Relaxed point defects in La3NiZn3 (Cmcm)

Each is one defect in a periodic cell, named by the atoms that it adds and removes. Nearby atoms may have rearranged, and its site needn't be the most stable one. Unless it was free, the lattice is the bulk crystal's, which may come from another functional.

One La vacancy (La29Ni10Zn30, net moment 2.7 μB), relaxed in r2SCAN:
69
Lattice="0 -11.3519 0 -10.5317 5.676 0 0 22.7038 -13.7712" pbc="T T T"
Zn 0 11.294 -13.675
Zn 0 17.745 -12.75
Zn -4.129 17.727 -12.603
Zn -6.403 23.403 -12.603
Zn -2.192 12.093 -12.543
Zn -8.339 17.768 -12.543
La -4.45 14.405 -12.252
La -6.082 20.081 -12.252
La -8.507 14.457 -12.152
La -2.025 20.133 -12.152
La -8.528 10.975 -10.5
La 0 12.116 -10.486
La -2.003 16.65 -10.5
Ni 0 7.432 -10.421
La -4.334 11.316 -10.293
Ni -6.464 13.508 -10.323
La -6.198 16.992 -10.293
Ni -4.068 19.184 -10.323
Ni -2.358 13.469 -10.222
Ni -8.174 19.145 -10.222
La -1.995 8.749 -8.513
La -6.257 8.775 -8.45
La -8.536 14.425 -8.513
La -4.275 14.451 -8.45
La 0 3.099 -8.055
Zn 0 6.308 -8.125
Zn -4.078 6.401 -8.101
Zn -6.454 12.077 -8.101
Zn -2.141 12.079 -8.064
Zn -8.391 17.755 -8.064
Zn -2.063 5.58 -6.87
Zn -6.279 5.703 -6.889
Zn -8.469 11.256 -6.87
Zn -4.252 11.379 -6.889
Zn 0 11.373 -6.929
Zn -8.424 4.932 -5.759
Zn -2.108 10.608 -5.759
Zn -4.225 4.918 -5.729
Zn -6.307 10.594 -5.729
Zn 0 4.884 -5.549
La -6.322 2.568 -5.388
La -4.21 8.244 -5.388
La 0 8.196 -5.405
La -2.202 2.538 -5.2
La -8.33 8.214 -5.2
Ni -2.11 -2.081 -3.497
La -8.365 0.023 -3.471
La 0 0.109 -3.46
Ni -8.422 3.595 -3.497
La -2.167 5.699 -3.471
Ni -6.332 -2.191 -3.412
La -4.2 0.055 -3.419
Ni -4.2 3.485 -3.412
La -6.331 5.731 -3.419
Ni 0 3.504 -3.239
La 0 -3.015 -1.691
La -4.242 -3.077 -1.603
La -6.29 2.599 -1.603
La -8.542 -3.024 -1.299
La -1.99 2.652 -1.299
Zn -4.2 -6.415 -1.172
Zn 0 -6.261 -1.213
Zn -6.332 -0.739 -1.172
Zn -2.103 -0.693 -1.156
Zn -8.429 4.983 -1.156
Zn -2.12 -5.45 -0.17
Zn -8.412 0.226 -0.17
Zn -6.285 -5.661 -0.008
Zn -4.247 0.015 -0.008

One Ni vacancy (La30Ni9Zn30, net moment 1.7 μB), relaxed in r2SCAN:
69
Lattice="0 -11.3519 0 -10.5317 5.676 0 0 22.7038 -13.7712" pbc="T T T"
Zn 0 11.347 -13.764
Zn -6.318 17.007 -13.751
Zn -4.213 22.683 -13.751
Zn 0 17.773 -12.73
Zn -2.108 12.112 -12.602
Zn -8.423 17.788 -12.602
Zn -4.206 17.779 -12.587
Zn -6.326 23.455 -12.587
La -8.366 14.493 -12.254
La -2.166 20.169 -12.254
La -4.201 14.485 -12.209
La 0 14.531 -12.214
La -6.331 20.161 -12.209
La -8.477 11.346 -10.328
La -4.227 11.323 -10.328
La 0 11.468 -10.328
Ni -6.407 13.527 -10.328
Ni -2.11 13.54 -10.328
La -6.304 16.999 -10.328
La -2.055 17.022 -10.328
Ni -8.421 19.216 -10.328
Ni -4.125 19.203 -10.328
La 0 3.179 -8.443
La -6.331 8.809 -8.448
La -2.166 8.817 -8.403
La -8.366 14.493 -8.403
La -4.201 14.485 -8.448
Zn -4.206 6.427 -8.07
Zn -6.326 12.103 -8.07
Zn -2.108 12.112 -8.055
Zn -8.423 17.788 -8.055
Zn 0 6.421 -7.926
Zn -6.318 5.655 -6.906
Zn -2.122 5.665 -6.873
Zn -8.41 11.341 -6.873
Zn -4.213 11.331 -6.906
Zn 0 11.347 -6.892
Zn -2.114 -0.754 -5.71
Zn -8.418 4.922 -5.71
Zn -4.225 4.907 -5.714
Zn 0 4.906 -5.676
Zn -6.307 10.583 -5.714
La -6.307 2.516 -5.328
La -2.116 2.535 -5.329
La -8.416 8.211 -5.329
La -4.224 8.192 -5.328
La 0 8.258 -5.322
Ni -6.319 -2.148 -3.443
Ni -2.118 -2.149 -3.443
La -8.424 0.006 -3.443
La -4.206 -0.025 -3.443
La 0 0.064 -3.443
Ni -8.414 3.527 -3.443
Ni -4.213 3.528 -3.443
Ni 0 3.512 -3.443
La -6.326 5.651 -3.443
La -2.108 5.682 -3.443
La -4.224 -3.16 -1.558
La -8.416 -3.141 -1.557
La 0 -3.094 -1.563
La -6.307 2.516 -1.558
La -2.116 2.535 -1.557
Zn -4.225 -6.445 -1.172
Zn 0 -6.446 -1.209
Zn -6.307 -0.769 -1.172
Zn -2.114 -0.754 -1.176
Zn -8.418 4.922 -1.176
Zn -2.122 -5.687 -0.012
Zn -8.41 -0.011 -0.012

One Zn vacancy (La30Ni10Zn29, net moment 2.6 μB), relaxed in r2SCAN:
69
Lattice="0 -11.3519 0 -10.5317 5.676 0 0 22.7038 -13.7712" pbc="T T T"
Zn 0 11.32 -13.736
Zn -2.111 12.099 -12.591
Zn -8.421 17.775 -12.591
Zn -4.219 17.793 -12.616
Zn 0 17.765 -12.624
Zn -6.313 23.469 -12.616
La -8.44 14.489 -12.199
La -4.217 14.485 -12.219
La 0 14.456 -12.218
La -6.315 20.161 -12.219
La -2.092 20.165 -12.199
Ni 0 7.822 -10.369
La -8.416 11.341 -10.364
La -2.116 17.017 -10.364
La -4.216 11.352 -10.331
La 0 11.384 -10.283
Ni -6.314 13.513 -10.331
Ni -2.101 13.523 -10.307
La -6.316 17.027 -10.331
Ni -8.431 19.199 -10.307
Ni -4.218 19.189 -10.331
La 0 3.223 -8.419
La -6.323 8.811 -8.426
La -2.119 8.811 -8.419
La -8.412 14.487 -8.419
La -4.209 14.487 -8.426
Zn -4.231 6.442 -8.057
Zn 0 6.467 -8.103
Zn -6.3 12.118 -8.057
Zn -8.424 6.457 -8.031
Zn -2.107 12.133 -8.031
Zn 0 0.022 -6.862
Zn -6.309 5.668 -6.866
Zn -2.059 5.665 -6.917
Zn -8.473 11.341 -6.917
Zn -4.223 11.344 -6.866
Zn -2.1 -0.733 -5.702
Zn -8.432 4.943 -5.702
Zn -4.163 4.93 -5.712
Zn -6.369 10.606 -5.712
La 0 8.212 -5.365
La -6.338 2.549 -5.308
La -2.051 2.57 -5.321
La -8.481 8.246 -5.321
La -4.194 8.225 -5.308
Ni -6.334 -2.153 -3.478
Ni -2.093 -2.148 -3.459
La -8.514 -0.069 -3.499
La -4.231 0.01 -3.463
Ni -8.438 3.528 -3.459
Ni -4.197 3.523 -3.478
La -2.018 5.607 -3.499
La -6.3 5.686 -3.463
La 0 0.029 -3.412
Ni 0 3.303 -3.204
La 0 -3.152 -1.608
La -4.162 -3.137 -1.572
La -6.369 2.539 -1.572
La -8.358 -3.137 -1.538
La -2.174 2.539 -1.538
Zn -4.211 -6.418 -1.21
Zn -2.105 -0.762 -1.166
Zn -6.321 -0.742 -1.21
Zn -8.426 4.914 -1.166
Zn 0 -6.44 -1.138
Zn -6.315 -5.683 -0.011
Zn -2.117 -5.661 -0.025
Zn -8.415 0.015 -0.025
Zn -4.217 -0.007 -0.011
